Relaxed structures from a DFT study of HNEt2 adsorbed on hydroxylated anatase TiO2(001), with 4.7 terminal OH per nm²

They can include metastable forms and reference structures, such as a clean host or a free molecule. Learned potentials proposed many of the starting structures, and made any amorphous part.

A slab (C4H23NO78Ti36), relaxed in r2SCAN+rVV10 with the first 63 atoms held:
142
Lattice="11.3252 0 0 0 11.3252 0 0 0 33" pbc="T T F"
H 8.209 0.358 5
H 1.219 0.565 5.51
H 5.074 3.08 5.616
O 7.602 0.597 5.709
H 11.316 2.146 5.725
O 0.296 0.587 5.818
O 3.492 0.589 5.821
H 3.692 1.567 5.768
H 7.426 2.144 5.76
O 11.254 3.138 5.788
O 4.137 3.077 5.883
O 7.269 3.125 5.881
O 0.017 5.879 6.621
O 3.733 5.895 6.627
O 7.56 5.909 6.598
O 11.28 9.149 6.622
O 3.805 9.166 6.598
O 7.571 9.197 6.658
Ti 11.31 4.165 7.205
Ti 3.755 10.856 7.22
Ti 7.536 10.867 7.233
Ti 3.772 4.221 7.28
Ti 7.527 4.213 7.252
Ti 11.322 10.812 7.269
Ti -0.001 7.499 7.414
Ti 3.772 7.538 7.405
Ti 7.549 7.511 7.417
O 9.453 11.131 7.65
O 5.666 11.151 7.643
O 1.909 3.917 7.657
O 9.411 4.004 7.693
O 5.644 4.198 7.778
O 5.663 7.532 7.775
O 9.434 7.519 7.785
O 1.884 7.566 7.78
O 1.871 10.9 7.752
O 3.765 3.738 9.233
O 7.541 3.722 9.218
O 11.323 3.737 9.187
O 7.551 11.246 9.197
O 11.315 11.25 9.237
O 3.781 11.277 9.204
O 3.774 7.502 9.328
O 7.546 7.479 9.333
O 11.324 7.494 9.337
Ti 1.874 3.714 9.639
Ti 9.431 3.734 9.633
Ti 5.655 11.305 9.639
Ti 9.438 11.298 9.65
Ti 5.659 3.75 9.663
Ti 1.887 7.501 9.727
Ti 5.658 7.518 9.728
Ti 9.437 7.51 9.728
Ti 1.89 11.271 9.658
O 1.877 1.839 10.058
O 5.665 1.846 10.059
O 9.434 1.844 10.06
O 1.883 5.615 10.093
O 5.657 5.631 10.125
O 9.435 5.617 10.103
O 1.894 9.389 10.119
O 5.66 9.404 10.093
O 9.427 9.398 10.096
O 5.636 11.286 11.606
O 9.46 11.296 11.643
O 1.903 3.724 11.661
O 5.666 3.718 11.694
O 9.377 3.724 11.658
O 1.881 7.512 11.666
O 5.651 7.52 11.702
O 9.466 7.502 11.698
O 1.871 11.296 11.667
Ti 5.676 9.41 12.029
Ti 5.635 1.825 12.078
Ti 1.876 1.87 12.093
Ti 9.406 1.866 12.077
Ti 1.884 5.619 12.086
Ti 5.673 5.587 12.117
Ti 9.425 5.591 12.116
Ti 1.853 9.414 12.051
Ti 9.502 9.412 12.055
O 3.772 9.418 12.436
O 7.569 9.403 12.415
O 3.749 1.819 12.537
O 7.525 1.771 12.482
O 11.302 1.867 12.499
O 11.323 5.544 12.513
O 3.781 5.618 12.519
O 0.022 9.389 12.477
O 7.536 5.658 12.554
O 5.651 1.48 13.997
O 1.895 6.052 13.973
O 1.889 9.338 14.028
O 9.462 9.418 13.996
O 5.681 9.508 13.981
O 1.862 1.814 14.104
O 9.376 1.837 14.065
O 5.638 5.723 14.115
O 9.439 5.683 14.072
Ti 3.808 9.423 14.326
Ti 7.589 9.398 14.314
Ti 3.765 1.431 14.519
Ti 7.532 1.402 14.456
Ti 11.299 1.557 14.455
Ti 11.323 5.979 14.475
Ti 3.779 6.076 14.46
Ti 0.049 9.375 14.509
Ti 7.556 6.024 14.557
O 11.209 11.211 14.877
O 11.141 7.65 15.043
O 7.545 7.749 15.079
O 3.881 7.763 15.081
O 3.669 11.06 15.147
O 7.623 11.068 15.101
O 4.026 2.48 15.931
O 7.234 2.496 15.922
O 0.376 4.97 15.91
O 3.362 4.971 15.881
H 3.821 3.458 15.988
O 7.585 5.067 16.038
O 11.137 2.486 16.081
H 0.172 4 16.053
H 7.528 4.076 16.075
H 2.399 4.932 16.054
H 6.305 2.478 16.212
H 1.925 7.791 16.354
H 10.278 2.458 16.518
H 1.597 10.267 16.454
N 0.869 9.576 16.633
H 9.381 9.742 16.593
C 1.526 8.365 17.186
H 11.156 11.241 17.356
C 9.875 9.521 17.541
H 0.753 7.752 17.65
C 11.239 10.182 17.598
H 9.934 8.437 17.65
H 3.414 9.301 17.673
C 2.646 8.693 18.158
H 9.237 9.91 18.335
H 3.122 7.771 18.494
H 0.332 10.107 18.607
H 2.294 9.231 19.039

A slab (C4H23NO78Ti36), relaxed in r2SCAN+rVV10 with the first 63 atoms held:
142
Lattice="11.3252 0 0 0 11.3252 0 0 0 33" pbc="T T F"
H 8.209 0.358 5
H 1.219 0.565 5.51
H 5.074 3.08 5.616
O 7.602 0.597 5.709
H 11.316 2.146 5.725
O 0.296 0.587 5.818
O 3.492 0.589 5.821
H 3.692 1.567 5.768
H 7.426 2.144 5.76
O 11.254 3.138 5.788
O 4.137 3.077 5.883
O 7.269 3.125 5.881
O 0.017 5.879 6.621
O 3.733 5.895 6.627
O 7.56 5.909 6.598
O 11.28 9.149 6.622
O 3.805 9.166 6.598
O 7.571 9.197 6.658
Ti 11.31 4.165 7.205
Ti 3.755 10.856 7.22
Ti 7.536 10.867 7.233
Ti 3.772 4.221 7.28
Ti 7.527 4.213 7.252
Ti 11.322 10.812 7.269
Ti -0.001 7.499 7.414
Ti 3.772 7.538 7.405
Ti 7.549 7.511 7.417
O 9.453 11.131 7.65
O 5.666 11.151 7.643
O 1.909 3.917 7.657
O 9.411 4.004 7.693
O 5.644 4.198 7.778
O 5.663 7.532 7.775
O 9.434 7.519 7.785
O 1.884 7.566 7.78
O 1.871 10.9 7.752
O 3.765 3.738 9.233
O 7.541 3.722 9.218
O 11.323 3.737 9.187
O 7.551 11.246 9.197
O 11.315 11.25 9.237
O 3.781 11.277 9.204
O 3.774 7.502 9.328
O 7.546 7.479 9.333
O 11.324 7.494 9.337
Ti 1.874 3.714 9.639
Ti 9.431 3.734 9.633
Ti 5.655 11.305 9.639
Ti 9.438 11.298 9.65
Ti 5.659 3.75 9.663
Ti 1.887 7.501 9.727
Ti 5.658 7.518 9.728
Ti 9.437 7.51 9.728
Ti 1.89 11.271 9.658
O 1.877 1.839 10.058
O 5.665 1.846 10.059
O 9.434 1.844 10.06
O 1.883 5.615 10.093
O 5.657 5.631 10.125
O 9.435 5.617 10.103
O 1.894 9.389 10.119
O 5.66 9.404 10.093
O 9.427 9.398 10.096
O 1.886 11.291 11.65
O 5.644 11.286 11.606
O 9.439 11.295 11.633
O 1.882 3.725 11.676
O 5.67 3.727 11.692
O 9.414 3.728 11.681
O 1.871 7.513 11.67
O 5.663 7.516 11.698
O 9.441 7.509 11.689
Ti 1.876 9.411 12.042
Ti 5.658 9.41 12.029
Ti 9.441 9.414 12.032
Ti 5.653 1.831 12.077
Ti 1.876 1.851 12.11
Ti 9.438 1.86 12.097
Ti 1.873 5.607 12.092
Ti 5.67 5.589 12.123
Ti 9.434 5.597 12.125
O 3.768 9.413 12.434
O 7.548 9.419 12.422
O 11.322 9.427 12.443
O 7.541 1.82 12.509
O 3.773 1.857 12.531
O 11.312 1.857 12.538
O 3.779 5.631 12.53
O 11.319 5.6 12.543
O 7.541 5.632 12.583
O 5.664 1.409 13.98
O 1.891 6.035 13.988
O 1.884 9.383 13.999
O 5.661 9.429 13.977
O 9.433 9.396 13.981
O 1.902 1.574 14.054
O 9.393 1.606 14.067
O 5.631 5.752 14.128
O 9.453 5.848 14.08
Ti 3.772 9.395 14.35
Ti 7.548 9.377 14.341
Ti 11.319 9.408 14.377
Ti 7.538 1.346 14.463
Ti 3.784 1.368 14.493
Ti 11.314 1.403 14.531
Ti 0.01 6.092 14.516
Ti 3.771 6.076 14.475
Ti 7.558 6.036 14.565
O 3.818 7.748 15.132
O 7.527 7.747 15.139
O 11.303 7.774 15.181
O 3.752 11.017 15.175
O 7.57 11.013 15.152
O 11.318 11.022 15.207
O 4.013 2.444 15.908
O 7.202 2.479 15.891
O 11.321 2.49 15.867
H 3.808 3.426 15.923
H 0.126 3.985 15.851
O 3.362 4.925 15.878
O 0.272 4.992 15.902
H 7.536 4.036 16.022
H 2.396 4.913 16.026
O 7.619 5.027 16.015
H 6.253 2.49 16.109
H 1.781 0.372 17.054
H 0.124 2.243 17.254
H 9.509 3.683 17.534
H 2.304 2.705 17.853
H 3.208 0.428 18.075
C 2.128 0.569 18.069
N 0.339 2.241 18.347
H 0.453 4.314 18.334
C 1.797 1.982 18.494
C 9.72 3.733 18.602
H 1.679 11.158 18.74
H 11.13 1.489 18.778
C 11.2 3.557 18.866
H 9.391 4.71 18.953
H 9.127 2.971 19.113
H 2.078 2.178 19.532
H 0.12 3.61 19.93

A slab (C4H23NO78Ti36), relaxed in r2SCAN+rVV10 with the first 63 atoms held:
142
Lattice="11.3252 0 0 0 11.3252 0 0 0 33" pbc="T T F"
H 8.209 0.358 5
H 1.219 0.565 5.51
H 5.074 3.08 5.616
O 7.602 0.597 5.709
H 11.316 2.146 5.725
O 0.296 0.587 5.818
O 3.492 0.589 5.821
H 3.692 1.567 5.768
H 7.426 2.144 5.76
O 11.254 3.138 5.788
O 4.137 3.077 5.883
O 7.269 3.125 5.881
O 0.017 5.879 6.621
O 3.733 5.895 6.627
O 7.56 5.909 6.598
O 11.28 9.149 6.622
O 3.805 9.166 6.598
O 7.571 9.197 6.658
Ti 11.31 4.165 7.205
Ti 3.755 10.856 7.22
Ti 7.536 10.867 7.233
Ti 3.772 4.221 7.28
Ti 7.527 4.213 7.252
Ti 11.322 10.812 7.269
Ti -0.001 7.499 7.414
Ti 3.772 7.538 7.405
Ti 7.549 7.511 7.417
O 9.453 11.131 7.65
O 5.666 11.151 7.643
O 1.909 3.917 7.657
O 9.411 4.004 7.693
O 5.644 4.198 7.778
O 5.663 7.532 7.775
O 9.434 7.519 7.785
O 1.884 7.566 7.78
O 1.871 10.9 7.752
O 3.765 3.738 9.233
O 7.541 3.722 9.218
O 11.323 3.737 9.187
O 7.551 11.246 9.197
O 11.315 11.25 9.237
O 3.781 11.277 9.204
O 3.774 7.502 9.328
O 7.546 7.479 9.333
O 11.324 7.494 9.337
Ti 1.874 3.714 9.639
Ti 9.431 3.734 9.633
Ti 5.655 11.305 9.639
Ti 9.438 11.298 9.65
Ti 5.659 3.75 9.663
Ti 1.887 7.501 9.727
Ti 5.658 7.518 9.728
Ti 9.437 7.51 9.728
Ti 1.89 11.271 9.658
O 1.877 1.839 10.058
O 5.665 1.846 10.059
O 9.434 1.844 10.06
O 1.883 5.615 10.093
O 5.657 5.631 10.125
O 9.435 5.617 10.103
O 1.894 9.389 10.119
O 5.66 9.404 10.093
O 9.427 9.398 10.096
O 5.642 11.284 11.609
O 9.458 11.295 11.64
O 1.914 3.724 11.656
O 5.667 3.72 11.693
O 9.371 3.722 11.657
O 1.881 7.511 11.67
O 5.645 7.522 11.7
O 9.46 7.503 11.7
O 1.864 11.296 11.668
Ti 5.665 9.411 12.031
Ti 9.493 9.412 12.05
Ti 5.639 1.829 12.076
Ti 1.884 1.872 12.09
Ti 9.413 1.864 12.079
Ti 1.887 5.617 12.085
Ti 5.672 5.59 12.116
Ti 9.422 5.587 12.114
Ti 1.843 9.414 12.053
O 3.762 9.426 12.441
O 7.564 9.399 12.419
O 3.756 1.809 12.527
O 7.532 1.773 12.482
O 11.308 1.876 12.495
O 11.323 5.534 12.501
O 3.785 5.623 12.518
O 0.011 9.383 12.464
O 7.534 5.665 12.553
O 5.656 1.515 13.998
O 1.897 6.014 13.975
O 1.872 9.34 14.041
O 9.458 9.45 14.008
O 5.672 9.484 13.983
O 9.386 1.81 14.068
O 1.876 1.853 14.096
O 9.435 5.648 14.069
O 5.64 5.729 14.118
Ti 3.788 9.428 14.33
Ti 7.574 9.397 14.314
Ti 3.771 1.445 14.519
Ti 7.536 1.405 14.453
Ti 11.322 1.567 14.453
Ti -0.001 5.945 14.466
Ti 3.779 6.074 14.465
Ti 0.022 9.368 14.497
Ti 7.558 6.02 14.556
O 11.287 11.218 14.854
O 11.14 7.622 14.982
O 7.568 7.748 15.082
O 3.864 7.761 15.083
O 3.686 11.073 15.13
O 7.59 11.069 15.094
O 4.028 2.479 15.944
O 7.262 2.492 15.931
O 0.367 4.972 15.931
O 3.376 4.975 15.895
H 3.83 3.458 16.002
O 7.583 5.068 16.041
O 11.149 2.482 16.084
H 0.167 4.002 16.077
H 7.544 4.077 16.081
H 2.413 4.937 16.073
H 6.336 2.472 16.229
H 2.049 8.114 16.358
H 10.307 2.406 16.546
H 9.517 11.134 16.616
N 0.466 9.455 16.713
H 0.915 10.361 16.833
H 9.882 8.688 17.096
C 1.402 8.401 17.184
H 0.804 7.522 17.429
C 10.542 9.449 17.524
C 9.862 10.802 17.592
H 10.542 0.229 18
H 2.866 9.713 18.081
H 8.994 10.739 18.25
C 2.241 8.861 18.362
H 10.791 9.115 18.537
H 2.903 8.057 18.685
H 1.628 9.155 19.216

A slab (C4H23NO78Ti36), relaxed in r2SCAN+rVV10 with the first 63 atoms held:
142
Lattice="11.3252 0 0 0 11.3252 0 0 0 33" pbc="T T F"
H 8.209 0.358 5
H 1.219 0.565 5.51
H 5.074 3.08 5.616
O 7.602 0.597 5.709
H 11.316 2.146 5.725
O 0.296 0.587 5.818
O 3.492 0.589 5.821
H 3.692 1.567 5.768
H 7.426 2.144 5.76
O 11.254 3.138 5.788
O 4.137 3.077 5.883
O 7.269 3.125 5.881
O 0.017 5.879 6.621
O 3.733 5.895 6.627
O 7.56 5.909 6.598
O 11.28 9.149 6.622
O 3.805 9.166 6.598
O 7.571 9.197 6.658
Ti 11.31 4.165 7.205
Ti 3.755 10.856 7.22
Ti 7.536 10.867 7.233
Ti 3.772 4.221 7.28
Ti 7.527 4.213 7.252
Ti 11.322 10.812 7.269
Ti -0.001 7.499 7.414
Ti 3.772 7.538 7.405
Ti 7.549 7.511 7.417
O 9.453 11.131 7.65
O 5.666 11.151 7.643
O 1.909 3.917 7.657
O 9.411 4.004 7.693
O 5.644 4.198 7.778
O 5.663 7.532 7.775
O 9.434 7.519 7.785
O 1.884 7.566 7.78
O 1.871 10.9 7.752
O 3.765 3.738 9.233
O 7.541 3.722 9.218
O 11.323 3.737 9.187
O 7.551 11.246 9.197
O 11.315 11.25 9.237
O 3.781 11.277 9.204
O 3.774 7.502 9.328
O 7.546 7.479 9.333
O 11.324 7.494 9.337
Ti 1.874 3.714 9.639
Ti 9.431 3.734 9.633
Ti 5.655 11.305 9.639
Ti 9.438 11.298 9.65
Ti 5.659 3.75 9.663
Ti 1.887 7.501 9.727
Ti 5.658 7.518 9.728
Ti 9.437 7.51 9.728
Ti 1.89 11.271 9.658
O 1.877 1.839 10.058
O 5.665 1.846 10.059
O 9.434 1.844 10.06
O 1.883 5.615 10.093
O 5.657 5.631 10.125
O 9.435 5.617 10.103
O 1.894 9.389 10.119
O 5.66 9.404 10.093
O 9.427 9.398 10.096
O 5.609 11.293 11.62
O 9.448 11.288 11.636
O 1.841 3.718 11.662
O 5.716 3.719 11.673
O 9.432 3.725 11.678
O 1.897 7.51 11.68
O 5.639 7.514 11.709
O 9.434 7.512 11.683
O 1.898 11.296 11.658
Ti 9.411 9.412 12.026
Ti 5.659 1.838 12.075
Ti 1.891 1.86 12.095
Ti 9.428 1.865 12.078
Ti 1.886 5.606 12.091
Ti 5.691 5.583 12.112
Ti 9.445 5.607 12.12
Ti 1.918 9.412 12.05
Ti 5.588 9.411 12.055
O 7.519 9.412 12.414
O 11.32 9.383 12.426
O 7.564 1.761 12.476
O 11.316 1.787 12.527
O 3.762 1.888 12.519
O 3.79 5.56 12.488
O 11.324 5.62 12.534
O 3.745 9.408 12.485
O 7.563 5.65 12.558
O 5.696 1.647 13.996
O 1.905 5.938 13.991
O 9.412 9.381 13.977
O 1.875 9.47 14.029
O 5.632 9.499 14
O 1.867 1.772 14.106
O 9.414 1.765 14.081
O 5.668 5.601 14.103
O 9.466 5.858 14.077
Ti 7.499 9.398 14.313
Ti 11.284 9.413 14.31
Ti 3.811 5.966 14.436
Ti 7.558 1.41 14.462
Ti 0.003 1.464 14.478
Ti 3.809 1.543 14.51
Ti 0.026 6.09 14.51
Ti 3.717 9.442 14.515
Ti 7.566 6.029 14.553
O 3.958 7.644 14.889
O 11.25 11.11 15.046
O 0.04 7.797 15.142
O 7.474 7.751 15.087
O 7.585 11.069 15.087
O 3.858 11.194 15.053
O 0.255 5.056 15.937
O 4.026 2.527 15.982
O 7.332 2.482 15.961
O 11.209 2.514 16.017
H 0.133 4.065 16.01
O 3.402 5.017 15.99
O 7.653 5.059 16.022
H 3.837 3.504 16.081
H 7.613 4.067 16.07
H 2.451 4.995 16.192
H 6.41 2.483 16.269
H 1.804 10.984 16.4
H 10.381 2.432 16.508
H 2.195 8.508 16.456
N 2.902 9.219 16.645
H 5.71 9.172 16.598
C 2.209 10.398 17.22
H 4.006 7.579 17.337
C 3.879 8.628 17.6
C 5.215 9.343 17.556
H 0.338 9.407 17.668
H 5.114 10.419 17.701
H 2.962 11.02 17.706
C 1.091 10.017 18.175
H 5.873 8.951 18.332
H 0.595 10.917 18.541
H 3.458 8.668 18.609
H 1.451 9.458 19.04

A slab (C4H23NO78Ti36), relaxed in r2SCAN+rVV10 with the first 63 atoms held:
142
Lattice="11.3252 0 0 0 11.3252 0 0 0 33" pbc="T T F"
H 8.209 0.358 5
H 1.219 0.565 5.51
H 5.074 3.08 5.616
O 7.602 0.597 5.709
H 11.316 2.146 5.725
O 0.296 0.587 5.818
O 3.492 0.589 5.821
H 3.692 1.567 5.768
H 7.426 2.144 5.76
O 11.254 3.138 5.788
O 4.137 3.077 5.883
O 7.269 3.125 5.881
O 0.017 5.879 6.621
O 3.733 5.895 6.627
O 7.56 5.909 6.598
O 11.28 9.149 6.622
O 3.805 9.166 6.598
O 7.571 9.197 6.658
Ti 11.31 4.165 7.205
Ti 3.755 10.856 7.22
Ti 7.536 10.867 7.233
Ti 3.772 4.221 7.28
Ti 7.527 4.213 7.252
Ti 11.322 10.812 7.269
Ti -0.001 7.499 7.414
Ti 3.772 7.538 7.405
Ti 7.549 7.511 7.417
O 9.453 11.131 7.65
O 5.666 11.151 7.643
O 1.909 3.917 7.657
O 9.411 4.004 7.693
O 5.644 4.198 7.778
O 5.663 7.532 7.775
O 9.434 7.519 7.785
O 1.884 7.566 7.78
O 1.871 10.9 7.752
O 3.765 3.738 9.233
O 7.541 3.722 9.218
O 11.323 3.737 9.187
O 7.551 11.246 9.197
O 11.315 11.25 9.237
O 3.781 11.277 9.204
O 3.774 7.502 9.328
O 7.546 7.479 9.333
O 11.324 7.494 9.337
Ti 1.874 3.714 9.639
Ti 9.431 3.734 9.633
Ti 5.655 11.305 9.639
Ti 9.438 11.298 9.65
Ti 5.659 3.75 9.663
Ti 1.887 7.501 9.727
Ti 5.658 7.518 9.728
Ti 9.437 7.51 9.728
Ti 1.89 11.271 9.658
O 1.877 1.839 10.058
O 5.665 1.846 10.059
O 9.434 1.844 10.06
O 1.883 5.615 10.093
O 5.657 5.631 10.125
O 9.435 5.617 10.103
O 1.894 9.389 10.119
O 5.66 9.404 10.093
O 9.427 9.398 10.096
O 5.644 11.285 11.604
O 9.448 11.297 11.638
O 1.881 3.724 11.674
O 5.674 3.725 11.692
O 9.417 3.727 11.681
O 1.875 7.512 11.671
O 5.657 7.516 11.697
O 9.445 7.509 11.687
O 1.884 11.295 11.654
Ti 1.876 9.413 12.043
Ti 5.654 9.41 12.028
Ti 9.449 9.415 12.031
Ti 5.647 1.83 12.072
Ti 1.874 1.854 12.117
Ti 9.454 1.861 12.104
Ti 1.876 5.607 12.092
Ti 5.663 5.59 12.118
Ti 9.44 5.598 12.122
O 0 9.424 12.441
O 3.768 9.418 12.435
O 7.548 9.413 12.414
O 7.548 1.806 12.501
O 3.773 1.855 12.531
O 3.777 5.626 12.526
O 11.321 5.601 12.542
O 11.315 1.858 12.554
O 7.54 5.637 12.572
O 5.671 1.407 13.969
O 1.894 6.024 13.992
O 1.884 9.389 14
O 5.663 9.426 13.976
O 9.432 9.379 13.976
O 1.91 1.617 14.074
O 9.389 1.644 14.093
O 5.632 5.758 14.117
O 9.449 5.851 14.076
Ti 7.549 9.365 14.326
Ti 7.537 1.336 14.436
Ti 3.77 9.404 14.353
Ti 11.322 9.408 14.38
Ti 3.789 1.384 14.505
Ti 7.555 6.038 14.539
Ti 0.013 6.088 14.517
Ti 3.768 6.079 14.478
Ti 0.008 1.424 14.573
O 7.528 7.738 15.135
O 3.816 7.752 15.129
O 7.585 11.011 15.126
O 11.302 7.771 15.183
O 3.762 11.027 15.167
O 11.292 11.017 15.201
O 7.163 2.432 15.929
O 4.112 2.464 15.895
O 11.293 2.484 15.915
H 0.158 3.966 15.878
H 7.414 4.019 15.939
O 3.399 4.933 15.888
O 0.246 4.984 15.892
H 3.864 3.433 15.951
O 7.594 4.993 15.979
H 6.2 2.431 16.105
H 2.448 4.913 16.098
H 10.17 2.575 17.002
H 9.814 0.068 17.181
H 8.513 2.645 17.245
H 9.459 4.762 17.526
H 8.12 0.276 17.643
N 9.411 2.7 17.75
C 9.143 0.264 18.02
H 0.395 3.951 18.372
C 9.566 4.059 18.351
C 9.496 1.564 18.708
H 9.237 10.763 18.726
H 8.73 4.21 19.037
C 10.903 4.227 19.04
H 10.516 1.544 19.091
H 11.036 5.276 19.301
H 8.821 1.784 19.538
H 10.978 3.641 19.957

A slab (C4H23NO78Ti36), relaxed in r2SCAN+rVV10 with the first 63 atoms held:
142
Lattice="11.3252 0 0 0 11.3252 0 0 0 33" pbc="T T F"
H 8.209 0.358 5
H 1.219 0.565 5.51
H 5.074 3.08 5.616
O 7.602 0.597 5.709
H 11.316 2.146 5.725
O 0.296 0.587 5.818
O 3.492 0.589 5.821
H 3.692 1.567 5.768
H 7.426 2.144 5.76
O 11.254 3.138 5.788
O 4.137 3.077 5.883
O 7.269 3.125 5.881
O 0.017 5.879 6.621
O 3.733 5.895 6.627
O 7.56 5.909 6.598
O 11.28 9.149 6.622
O 3.805 9.166 6.598
O 7.571 9.197 6.658
Ti 11.31 4.165 7.205
Ti 3.755 10.856 7.22
Ti 7.536 10.867 7.233
Ti 3.772 4.221 7.28
Ti 7.527 4.213 7.252
Ti 11.322 10.812 7.269
Ti -0.001 7.499 7.414
Ti 3.772 7.538 7.405
Ti 7.549 7.511 7.417
O 9.453 11.131 7.65
O 5.666 11.151 7.643
O 1.909 3.917 7.657
O 9.411 4.004 7.693
O 5.644 4.198 7.778
O 5.663 7.532 7.775
O 9.434 7.519 7.785
O 1.884 7.566 7.78
O 1.871 10.9 7.752
O 3.765 3.738 9.233
O 7.541 3.722 9.218
O 11.323 3.737 9.187
O 7.551 11.246 9.197
O 11.315 11.25 9.237
O 3.781 11.277 9.204
O 3.774 7.502 9.328
O 7.546 7.479 9.333
O 11.324 7.494 9.337
Ti 1.874 3.714 9.639
Ti 9.431 3.734 9.633
Ti 5.655 11.305 9.639
Ti 9.438 11.298 9.65
Ti 5.659 3.75 9.663
Ti 1.887 7.501 9.727
Ti 5.658 7.518 9.728
Ti 9.437 7.51 9.728
Ti 1.89 11.271 9.658
O 1.877 1.839 10.058
O 5.665 1.846 10.059
O 9.434 1.844 10.06
O 1.883 5.615 10.093
O 5.657 5.631 10.125
O 9.435 5.617 10.103
O 1.894 9.389 10.119
O 5.66 9.404 10.093
O 9.427 9.398 10.096
O 5.639 11.285 11.605
O 9.445 11.296 11.637
O 1.878 3.724 11.674
O 5.668 3.725 11.692
O 9.412 3.726 11.681
O 1.869 7.512 11.672
O 5.652 7.516 11.697
O 9.441 7.508 11.687
O 1.88 11.294 11.653
Ti 1.872 9.413 12.042
Ti 5.649 9.411 12.028
Ti 9.444 9.413 12.031
Ti 5.642 1.832 12.07
Ti 1.872 1.855 12.115
Ti 9.452 1.861 12.101
Ti 1.87 5.608 12.094
Ti 5.658 5.591 12.12
Ti 9.436 5.598 12.124
O 3.764 9.416 12.435
O 7.544 9.411 12.413
O 11.32 9.42 12.441
O 7.544 1.805 12.498
O 3.771 1.854 12.532
O 11.313 1.86 12.55
O 3.771 5.625 12.527
O 11.316 5.596 12.545
O 7.536 5.633 12.573
O 5.669 1.409 13.972
O 1.888 6.021 13.995
O 1.88 9.388 13.999
O 5.659 9.429 13.976
O 9.428 9.374 13.976
O 1.907 1.614 14.073
O 9.386 1.629 14.09
O 5.625 5.762 14.115
O 9.444 5.848 14.076
Ti 7.543 9.357 14.325
Ti 7.533 1.327 14.426
Ti 3.766 9.402 14.354
Ti 11.318 9.398 14.379
Ti 3.785 1.382 14.507
Ti 7.55 6.031 14.543
Ti 0.006 6.075 14.525
Ti 3.762 6.078 14.479
Ti 0.008 1.416 14.567
O 7.521 7.736 15.136
O 3.811 7.751 15.13
O 7.588 11.005 15.13
O 11.299 7.765 15.186
O 3.756 11.025 15.17
O 11.285 11.011 15.202
O 7.191 2.413 15.935
O 4.101 2.458 15.899
O 11.283 2.458 15.922
H 0.129 3.952 15.909
O 3.399 4.929 15.887
O 0.238 4.966 15.893
H 3.861 3.429 15.953
H 7.47 4.006 15.966
O 7.582 4.99 15.977
H 6.23 2.424 16.119
H 2.45 4.904 16.106
H 9.216 0.04 16.899
H 10.17 2.199 17.007
H 8.511 2.204 17.245
N 9.398 1.945 17.706
H 0.234 0.313 17.817
C 9.411 0.462 17.885
H 10.117 4.566 17.916
H 8.401 4.443 18.298
H 10.734 10.193 18.386
C 10.73 11.283 18.429
H 8.572 0.205 18.535
C 9.403 4.218 18.665
C 9.579 2.742 18.948
H 10.58 2.529 19.323
H 10.893 0.25 19.466
H 9.567 4.786 19.581
H 8.855 2.377 19.68
